Relaxed structures: amorphous Al54Hf37La9 oxynitride with 15% N

A learned potential made each cell by melting and quenching, and DFT then relaxed it at 0 K.

A cell of the glass, with its volume free (Al21Hf14La4N9O52), relaxed in r2SCAN+rVV10:
100
Lattice="10.6859 0 0 0 10.6859 0 0 0 10.6859" pbc="T T T"
N 7.565 3.338 0.142
O 5.133 9.96 0.282
O 0.709 3.216 0.395
O 3.827 3.498 0.438
Hf 7.549 5.358 0.549
La 4.046 6.285 0.496
O 10.355 0.614 0.635
Al 5.637 3.201 0.555
O 2.201 7.803 0.585
O 6.273 6.969 0.745
La 7.376 8.865 1.027
Hf 0.215 7.357 1.051
O 5.843 1.445 1.179
O 9.535 4.886 1.177
Al 2.361 9.485 1.204
O 2.256 0.98 1.586
O 5.955 4.378 1.931
Al 0.512 4.184 1.96
O 0.716 9.242 1.997
Al 4.866 0.093 2.051
La 8.171 2.407 2.124
O 9.163 7.599 2.241
Al 10.205 10.512 2.229
O 0.953 5.887 2.305
O 8.448 10.594 2.442
N 3.627 9.397 2.547
Al 2.782 2.143 2.827
O 2.204 3.823 2.782
N 4.181 6.338 3.081
O 6.106 9.813 3.051
O 4.361 1.414 3.234
O 10.289 3.291 3.291
O 6.765 7.17 3.521
Hf 5.916 5.267 3.691
Hf 4.847 8.215 3.664
O 10.556 0.473 3.797
O 7.81 4.38 3.751
Hf 2.377 5.686 3.835
Al 8.49 7.516 3.849
Al 7.461 10.442 4.043
O 7.03 1.475 4.205
O 2.041 1.731 4.376
Al 0.336 2.035 4.353
O 1.609 7.451 4.36
La 1.977 9.891 4.44
Al 5.373 1.905 4.566
O 5.105 3.638 4.695
O 8.461 9.086 4.696
Hf 9.28 4.433 5.045
N 9.11 6.497 5.231
O 0.76 5.039 5.376
O 4.044 8.567 5.46
O 3.446 5.549 5.666
N 10.377 2.667 5.96
O 5.916 6.373 5.986
Hf 0.397 7.14 5.969
O 6.727 10.158 6.016
Al 4.236 4.093 6.14
O 0.381 9.1 6.059
O 4.682 1.379 6.175
Al 7.617 6.283 6.465
Al 8.171 9.238 6.484
O 2.752 3.188 6.631
Al 1.063 3.775 6.616
O 2.137 0.11 6.745
O 8.024 4.549 6.708
Hf 4.112 7.188 6.883
Al 6.01 0.624 7.116
Al 3.1 1.482 7.098
O 2.112 7.074 7.222
Al 0.525 10.325 7.325
Hf 9.258 1.695 7.385
O 7.225 1.874 7.425
O 7.945 7.738 7.469
N 9.258 10.292 7.492
O 5.219 4.034 7.554
O 10.492 6.87 7.896
O 0.764 4.422 8.205
O 5.179 0.03 8.553
Al 1.413 6.119 8.592
N 0.298 0.885 8.723
Hf 7.095 3.729 8.664
O 4.329 8.064 8.68
O 2.907 1.944 8.846
O 9.113 2.996 8.796
Al 9.066 7.215 8.851
Hf 3.925 3.708 9.149
O 3.059 5.505 9.071
N 8.359 5.58 9.376
O 5.602 2.363 9.507
Al 4.127 9.595 9.479
Hf 9.484 10.357 9.678
Hf 10.1 4.369 9.87
O 5.697 4.818 9.95
O 7.614 0.09 10.086
Al 5.973 0.733 10.137
O 0.578 6.056 10.182
N 9.5 8.395 10.24
O 2.584 10.194 10.195
Hf 1.533 1.409 10.343

A cell of the glass, with its volume free (Al20Hf14La3N9O49), relaxed in r2SCAN+rVV10:
95
Lattice="10.5242 0 0 0 10.5242 0 0 0 10.5242" pbc="T T T"
Al 8.455 1.57 0.284
O 8.871 7.461 0.292
N 4.18 2.404 0.379
O 5.503 7.748 0.42
La 1.585 2.329 0.596
O 4.813 4.898 0.573
Al 6.123 6.044 0.722
Al 4.62 0.709 0.821
N 0.538 9.843 0.82
O 8.18 10.405 0.899
Al 9.93 6.07 1.018
Hf 2.26 8.425 1.029
Al 9.278 9.017 1.08
Hf 5.897 3.221 1.488
O 7.21 4.792 1.454
O 0.815 7.086 1.505
O 3.669 10.013 1.74
O 8.278 2.18 1.942
O 5.826 1.149 2.068
O 1.203 3.755 2.274
O 3.473 7.397 2.297
Hf 5.337 8.373 2.322
Al 7.462 0.564 2.491
O 6.278 6.677 2.598
N 9.519 5.597 2.727
Al 0.389 9.97 2.716
N 9.486 8.811 2.93
O 2.965 1.929 3.052
Al 7.717 5.674 3.065
O 6.895 9.438 3.071
O 4.921 3.907 3.184
Hf 2.768 3.854 3.525
Hf 10.499 7.088 3.619
O 0.196 0.878 3.675
La 9.692 3.124 3.691
N 1.707 9.122 3.737
Hf 3.247 0.186 3.908
O 2.028 6.121 4.05
Al 2.965 7.679 4.057
O 4.405 8.849 4.055
O 7.903 0.946 4.204
O 7.491 4.306 4.184
Al 8.131 8.865 4.285
O 8.102 7.039 4.49
O 1.214 3.813 4.979
Hf 5.707 4.24 5.096
O 4.762 0.268 5.278
O 3.715 4.038 5.4
Hf 6.608 0.742 5.614
O 2.298 0.826 5.595
Al 1.426 5.467 5.611
Hf 0.539 10.424 5.551
O 0.108 6.644 5.67
O 9.326 9.218 5.746
O 3.579 7.576 5.8
N 6.728 8.947 5.935
Al 4.81 8.957 5.878
O 6.079 2.61 6.064
Al 7.464 7.055 6.139
O 6.234 5.791 6.438
O 10.125 1.395 6.454
O 1.298 8.876 6.729
La 2.479 2.822 7.006
O 2.248 5.594 7.146
Al 10.368 7.817 7.113
O 7.428 0.87 7.532
O 0.105 3.888 7.465
N 8.617 7.282 7.558
O 4.163 9.303 7.595
Hf 8.088 9.432 7.617
Hf 2.725 7.595 7.694
O 4.341 1.571 7.847
Hf 9.338 2.475 7.914
O 7.706 3.548 7.89
Al 5.728 5.66 8.17
Hf 6.131 2.426 8.367
O 4.948 4.112 8.449
O 4.616 6.958 8.413
O 0.825 7.157 8.523
O 9.869 9.533 8.514
Al 3.647 0.166 8.591
Hf 0.791 5.145 8.808
O 1.977 0.557 8.996
O 6.88 8.658 8.994
Al 7.994 7.197 9.279
Al 5.045 8.487 9.369
Al 0.362 0.01 9.543
N 2.209 3.921 9.473
O 6.838 5.93 9.528
N 9.915 1.641 9.715
O 3 8.338 9.737
Al 3.923 3.942 9.948
O 4.837 10.276 9.875
O 6.916 2.216 10.2
O 10.006 4.97 10.241

A cell of the glass, with its volume free (Al21Hf14La4N9O52), relaxed in r2SCAN+rVV10:
100
Lattice="10.5312 0 0 0 10.5312 0 0 0 10.5312" pbc="T T T"
O 3.704 0.7 0.129
O 2.525 3.609 0.056
O 3.804 8.11 0.092
O 6.798 6.224 0.243
O 9.258 7.329 0.281
Al 10.135 0.896 0.562
O 10.164 2.71 0.844
Al 3.22 2.286 1.013
Al 1.891 5.186 1.14
O 6.032 0.813 1.237
O 3.651 5.586 1.371
La 8.567 5.092 1.541
Hf 0.145 8.068 1.644
O 9.819 10.023 1.589
Hf 7.706 10.056 1.576
O 7.079 3.148 1.693
Al 3.367 7.487 1.678
Al 4.575 10.192 1.683
O 2.872 9.482 1.789
O 1.86 1.608 1.912
O 1.728 6.857 2
O 5.968 9.017 1.996
O 4.346 2.991 2.216
Al 0.615 2.755 2.295
O 1.443 4.222 2.717
O 6.632 5.694 2.921
O 9.686 6.701 2.877
Hf 4.641 4.989 2.986
Hf 6.024 1.987 3.111
O 7.773 0.809 3.177
O 4.481 0.472 3.347
N 4.344 7.257 3.258
Hf 6.317 7.653 3.489
O 0.739 8.809 3.503
O 8.178 8.781 3.547
O 10.502 2.09 3.769
O 8.673 4.199 3.81
La 1.802 0.298 3.894
O 5.944 3.628 4.35
Al 1.996 4.022 4.475
Al 7.199 4.877 4.586
Hf 10.103 7.639 4.57
N 3.443 5.081 4.673
Hf 3.076 7.354 4.902
O 6.016 9.049 5.046
Hf 7.907 10.283 5.045
O 6.185 1.037 5.067
Al 4.775 10.391 5.097
Hf 9.585 3.137 5.195
O 6.603 6.429 5.243
O 2.415 2.497 5.257
N 3.179 9.38 5.269
O 1.183 6.841 5.549
O 0.592 4.38 5.577
O 9.697 9.341 5.759
O 8.711 1.485 6.036
O 9.02 6.861 6.103
O 7.999 4.228 6.211
Al 4.022 5.086 6.437
N 4.095 6.917 6.636
O 1.49 0.657 6.718
Hf 6.017 7.778 6.793
O 4.401 0.519 6.856
La 6.362 2.366 6.883
Al 2.86 10.117 6.88
Al 2.026 2.464 7.035
Al 1.12 5.631 6.965
Al 8.885 8.309 7.113
Al 8.512 5.581 7.22
N 7.56 9.573 7.157
O 5.39 4.364 7.264
O 2.543 4.415 7.38
La 10.139 0.304 7.948
O 0.415 2.678 7.94
O 10.111 5.295 7.906
N 7.383 6.682 8.181
O 1.645 6.857 8.222
O 3.309 2.251 8.338
N 5.192 8.705 8.36
O 9.921 8.347 8.464
O 2.848 9.811 8.645
Al 6.584 9.785 8.718
Al 4.155 0.718 8.798
Hf 3.563 7.528 8.756
O 5.987 0.931 8.958
Al 3.541 3.898 9.123
Hf 6.2 5.14 9.227
O 4.174 5.621 9.2
N 8.013 3.826 9.413
Hf 10.18 3.846 9.431
Al 0.317 7.104 9.45
O 5.236 3.368 9.829
Al 7.756 7.456 9.909
O 0.869 0.429 10.022
O 7.354 9.137 10.171
Hf 6.901 2.31 10.447
O 1.162 8.372 10.441
O 8.471 0.936 10.455
N 0.447 5.391 10.465
Al 2.283 9.804 10.476

A cell of the glass, with its volume free (Al20Hf15La3N9O51), relaxed in r2SCAN+rVV10:
98
Lattice="10.5765 0 0 0 10.5765 0 0 0 10.5765" pbc="T T T"
O 3.307 9.039 0.021
O 9.787 5.66 0.205
Al 5.824 2.228 0.271
Al 4.613 10.21 0.391
Al 0.311 7.029 0.545
O 9.223 2.637 0.647
N 4.24 1.367 0.791
O 7.18 5.87 0.874
O 6.147 9.837 1.078
O 1.679 6.244 1.317
Al 0.18 2.094 1.431
O 2.013 2.567 1.432
O 6.562 3.306 1.435
Hf 8.489 4.405 1.384
N 0.074 8.7 1.438
Hf 8.58 9.253 1.351
Al 1.867 4.452 1.628
O 3.829 4.63 1.556
O 2.163 10.4 2.021
O 0.044 3.947 2.056
Al 3.103 1.285 2.205
Al 6.448 6.786 2.165
O 5.073 7.859 2.431
O 10.509 0.943 2.812
N 7.675 7.961 2.815
O 7.782 0.013 2.902
Hf 5.178 3.666 2.9
Al 6.226 9.348 2.86
Al 0.809 9.627 2.949
La 3.295 6.648 3.03
O 5.988 5.477 3.241
O 8.689 5.02 3.38
O 3.874 2.171 3.5
O 1.929 4.607 3.486
Al 0.019 4.76 3.71
Al 9.183 0.386 3.865
O 6.82 2.882 3.921
O 9.948 9.334 4.031
O 1.933 8.76 4.146
O 0.105 6.533 4.164
N 5.177 9.929 4.216
Hf 8.856 7.552 4.394
Hf 7.014 4.597 4.966
O 10.528 3.619 5.053
N 4.925 4.342 5.222
La 5.907 1.237 5.317
La 2.41 2.966 5.26
Al 1.147 7.476 5.262
Hf 3.733 9.103 5.262
O 9.018 0.956 5.527
O 2.736 6.803 5.47
O 7.866 8.885 5.629
O 7.641 6.425 5.666
O 3.324 0.565 5.787
O 5.08 7.478 5.811
Al 6.695 7.786 6.435
O 0.069 7.895 6.504
O 7.675 3.416 6.609
Hf 4.176 5.685 6.599
Al 8.513 10.211 6.602
Hf 9.782 2.792 6.699
O 1.005 1.796 6.891
O 2.755 4.317 7.135
O 6.993 0.212 7.233
O 3.656 9.198 7.275
O 4.868 2.051 7.405
Hf 3.465 0.611 7.77
N 10.558 4.091 8.117
Al 10.037 7.986 8.13
O 9.045 9.443 8.078
Hf 6.319 3.284 8.205
N 5.551 5.255 8.232
N 6.347 8.121 8.217
O 9.553 1.536 8.409
Al 1.709 3.895 8.448
O 8.923 6.62 8.395
O 3.256 6.583 8.512
O 1.681 10.305 8.625
Al 0.726 1.226 8.655
O 2.367 2.166 8.929
Hf 4.368 8.234 8.88
Al 9.474 5.086 9.078
Hf 7.153 9.971 9.109
O 4.954 10.295 9.193
O 7.863 4.416 9.423
N 6.889 1.71 9.518
Hf 7.09 6.533 9.459
O 0.55 7.942 9.572
Al 8.645 1.678 9.909
O 4.749 3.358 9.879
Hf 4.142 5.35 9.859
O 2.273 4.305 10.128
O 5.139 6.955 10.39
O 7.869 8.225 10.382
O 8.639 0.04 10.496
O 0.589 1.003 10.541
Al 3.145 2.654 10.477
Hf 1.374 9.667 10.569

A cell of the glass, with its volume free (Al22Hf14La3N9O52), relaxed in r2SCAN+rVV10:
100
Lattice="10.6775 0 0 0 10.6775 0 0 0 10.6775" pbc="T T T"
Hf 10.438 0.45 0.171
O 2.277 5.855 0.158
Al 1.144 7.411 0.22
O 10.416 8.93 0.217
O 3.938 0.784 0.625
La 6.927 1.25 0.641
Al 6.017 4.853 0.678
O 2.665 8.284 0.652
O 0.36 2.372 0.847
O 5.336 3.287 0.91
La 6.651 8.094 0.92
Al 2.646 10.07 1.038
O 5.023 6.251 1.107
Al 3.385 6.748 1.229
Al 3.884 2.435 1.519
O 7.464 4.887 1.614
Hf 9.238 5.665 1.626
O 0.3 6.937 1.679
O 9.205 0.063 1.756
O 6.269 10.169 1.866
O 1.103 10.245 2.074
O 8.498 7.389 2.383
Hf 9.977 8.747 2.361
Al 0.658 2.876 2.505
O 7.88 2.217 2.644
O 2.435 2.794 2.647
O 3.543 9.774 2.594
O 10.551 4.452 2.729
O 3.14 6.56 2.928
Al 5.023 10.637 2.983
N 4.858 1.827 3.121
Hf 8.891 0.763 3.708
O 0.009 1.83 3.822
Hf 6.527 2.939 3.916
O 5.913 4.898 3.867
Al 4.426 5.847 3.91
O 8.648 9.47 3.878
Hf 2.006 9.712 3.917
La 1.229 5.878 4.14
N 0.411 8.36 4.069
O 5.351 9.914 4.549
Hf 3.383 2.615 4.565
O 3.383 4.636 4.607
O 5.339 7.127 4.763
O 7.276 1.157 4.868
O 2.972 8.445 5.128
N 2.475 0.611 5.232
O 7.783 4.028 5.264
O 8.646 6.801 5.308
Al 0.795 1.396 5.454
Hf 6.873 5.942 5.509
Hf 9.516 8.569 5.508
O 10.112 0.107 5.557
O 1.652 3.061 5.639
Al 5.806 0.576 5.657
Al 4.704 8.554 5.669
N 5.048 2.306 5.849
O 10.322 4.433 6.529
O 1.763 6.15 6.483
Al 8.773 3.622 6.594
Al 2.228 7.913 6.675
O 0.311 8.055 6.83
Al 3.308 0.247 6.943
O 5.812 4.887 6.975
N 5.056 10.159 6.985
O 8.517 1.883 7.081
O 6.542 7.383 7.129
O 3.926 7.48 7.147
O 0.38 1.637 7.229
Al 0.914 3.308 7.213
O 8.422 9.522 7.187
Al 9.607 0.443 7.28
O 2.319 9.566 7.531
Hf 4.968 3.143 7.718
Hf 0.251 6.059 7.743
Hf 6.431 9.163 8.146
O 3.429 1.628 8.161
O 8.285 4.118 8.23
O 9.066 6.659 8.195
Hf 5.097 6.351 8.296
Al 7.984 2.428 8.671
O 3.852 4.685 8.666
O 10.314 10.22 8.715
O 6.27 2.201 8.88
N 0.936 4.14 8.855
Al 1.268 9.497 8.888
O 0.965 7.631 9.146
Hf 9.155 8.512 9.259
Al 8.262 5.546 9.396
O 5.391 8.008 9.438
O 6.494 5.38 9.702
Al 2.496 4.442 9.792
N 7.581 9.624 9.835
Al 2.973 1.368 9.874
N 9.145 1.856 9.903
N 1.767 0.038 10.149
Al 10.36 3.288 10.108
O 9.54 4.782 10.477
O 8.502 7 10.548
O 2.91 2.964 10.63

A cell of the glass, with its volume free (Al21Hf14La4N9O52), relaxed in r2SCAN+rVV10:
100
Lattice="10.6286 0 0 0 10.6286 0 0 0 10.6286" pbc="T T T"
O 7.828 8.033 0.118
O 8.544 10.587 0.129
Hf 2.05 9.762 0.329
Al 1.545 1.956 0.438
O 3.263 2.395 0.486
N 0.783 3.585 0.664
Hf 7.605 1.595 0.825
Al 9.245 9.026 0.819
O 6.201 3.196 0.895
O 1.823 6.184 0.993
Hf 6.094 7.25 0.979
Hf 2.856 4.4 1.344
O 0.865 0.583 1.355
O 7.551 5.72 1.39
O 9.972 7.356 1.41
N 3.595 10.372 1.611
O 4.906 5.659 1.674
Hf 4.67 1.431 1.916
O 1.739 8.575 1.915
Al 6.283 4.586 2
O 9.019 2.344 2.1
Al 10.468 3.369 2.26
Al 8.988 6.196 2.289
N 6.642 0.904 2.515
Al 1.951 6.882 2.607
O 9.562 9.657 2.566
O 3.89 3.214 2.739
O 6.056 8.036 2.795
Al 0.051 0.592 2.988
O 9.862 4.841 3.146
O 0.873 2.275 3.202
O 1.93 4.917 3.222
O 3.4 7.491 3.373
Hf 3.013 9.577 3.365
O 6.943 4.387 3.577
O 8.675 7.318 3.648
Al 10.238 8.371 3.784
La 7.385 9.667 3.799
O 0.747 7.044 3.87
O 3.864 1.02 3.975
O 1.06 9.971 4.035
Al 4.955 7.515 4.098
La 7.681 2.334 4.305
Hf 2.589 2.891 4.377
Al 0.558 5.316 4.43
O 9.633 0.842 4.506
N 4.682 9.207 4.918
Al 4.83 0.372 5.308
La 7.962 5.712 5.335
O 0.89 3.814 5.446
N 5.737 6.618 5.476
O 9.797 8.815 5.502
N 3.545 4.162 5.573
N 6.664 0.413 5.662
O 1.941 1.323 5.739
Hf 0.185 0.028 5.925
O 10.257 5.933 5.901
Al 5.085 4.952 6.032
O 6.447 3.84 6.113
O 8.891 3.126 6.257
Al 10.557 3.091 6.732
Hf 5.68 8.398 6.669
O 4.421 0.946 6.994
Al 2.917 4.471 7.247
Al 9.312 8.399 7.165
O 1.619 9.742 7.2
Al 6.241 0.707 7.402
Al 7.57 3.372 7.372
O 7.713 7.642 7.365
O 0.201 1.5 7.456
Al 0.312 5.802 7.487
N 4.102 7.856 7.616
O 9.428 10.074 7.643
Hf 2.452 1.101 7.703
O 4.579 5.052 7.806
O 2.009 5.872 7.836
O 0.027 4.158 8.15
O 7.894 4.873 8.143
O 2.769 2.977 8.184
Al 2.723 8.826 8.158
O 6.831 2.091 8.28
O 10.113 7.199 8.281
O 6.088 9.837 8.311
Hf 8.009 6.498 9.183
Hf 4.084 6.574 9.2
O 3.387 10.233 9.157
Hf 9.992 0.395 9.326
La 4.91 3.148 9.434
O 1.36 0.944 9.613
O 2.296 7.91 9.64
O 6.074 6.237 9.688
Al 5.083 9.966 9.786
O 9.252 2.333 9.865
Al 10.204 3.853 9.873
O 9.662 5.554 10.149
O 3.539 4.879 10.16
N 0.041 9.165 10.243
Hf 0.482 7.113 10.366
O 4.822 8.336 10.482
O 5.623 0.847 10.567
